Relaxed structures: AlAs/Al0.1875Ga0.8125As0.5625Sb0.4375 on GaAs(001)

Each layer is strained to the substrate's lattice, and an alloy is one quasirandom cell.

A superlattice of the two layers (Al28As37Ga20Sb11), relaxed in r2SCAN:
96
Lattice="7.9917 0 0 0 7.9917 0 0 0 35.157" pbc="T T T"
Al -0.001 0.087 0.673
Al 7.967 3.917 0.692
Al 4.025 3.991 0.788
Al 3.995 7.991 0.764
As 1.973 0.015 2.138
As 6.018 0.014 2.142
As 1.975 3.983 2.13
As 6.022 3.982 2.181
Al 1.976 5.993 3.544
Al 1.995 2.001 3.572
Al 5.997 1.988 3.59
Al 6.016 6.002 3.561
As 0.005 1.996 4.998
As 3.992 1.997 4.988
As 0.004 5.995 4.994
As 3.992 5.996 4.952
Al 0 3.996 6.407
Al 3.995 4.004 6.39
Al 0.003 7.991 6.409
Al 3.993 7.984 6.392
As 2.001 3.998 7.816
As 5.989 3.998 7.816
As 2.002 7.989 7.816
As 5.99 7.989 7.815
Al 1.999 1.996 9.23
Al 5.991 1.997 9.233
Al 1.999 5.995 9.232
Al 5.992 5.994 9.235
As 3.992 1.994 10.649
As 0.003 5.996 10.647
As 3.992 5.996 10.648
As 0.002 1.996 10.651
Al 0.01 3.999 12.063
Al 3.985 3.996 12.057
Al 0 7.988 12.073
Al 3.994 7.991 12.07
As 2.002 4 13.495
As 5.989 4 13.451
As 1.999 7.987 13.493
As 5.99 7.987 13.487
Al 1.998 1.996 14.906
Al 5.993 2.017 14.871
Al 2.008 5.996 14.925
Al 5.981 5.973 14.89
As 4.013 2.009 16.299
As 7.974 2.008 16.295
As 4.012 5.986 16.345
As 7.973 5.981 16.301
Ga 4.079 0.027 17.731
Al 7.898 0 17.684
Ga 7.987 3.993 17.737
Ga 4.001 3.973 17.766
Sb 1.983 0.013 19.24
As 6.013 0.027 19.219
As 1.985 3.967 19.167
As 6.006 3.982 19.17
Ga 5.996 5.974 20.576
Ga 6.052 2.037 20.662
Ga 1.926 2.117 20.745
Ga 2.005 5.859 20.665
As 7.968 2.089 22.19
Sb 4.022 5.918 22.25
Sb 7.974 5.95 22.235
Sb 4.009 2.054 22.269
Al 0.003 0.148 23.624
Ga 7.974 3.907 23.846
Ga 3.991 7.974 23.776
Ga 4.012 3.992 23.981
Sb 1.952 0.035 25.332
Sb 6.037 0.027 25.328
As 1.961 3.952 25.335
As 6.032 3.951 25.34
Ga 1.892 5.895 26.805
Ga 6.096 5.879 26.793
Al 2.001 2.099 26.926
Ga 5.992 2.096 26.899
As 7.979 2.049 28.319
As 4.013 2.068 28.332
As 7.977 5.934 28.317
Sb 4.007 5.95 28.325
Al 7.907 -0.001 29.648
Ga 4.093 0.116 29.773
Ga 7.988 3.987 29.813
Ga 3.999 3.903 29.926
Sb 1.97 0.028 31.24
As 6.047 0.041 31.223
As 1.961 3.938 31.287
As 6.031 3.963 31.281
Ga 6 6.008 32.612
Ga 6.099 1.992 32.737
Ga 2.006 5.897 32.7
Ga 1.884 2.062 32.838
Sb 4.017 2.007 34.287
As 7.961 2.011 34.331
Sb 4.027 5.979 34.279
Sb 7.974 5.988 34.273
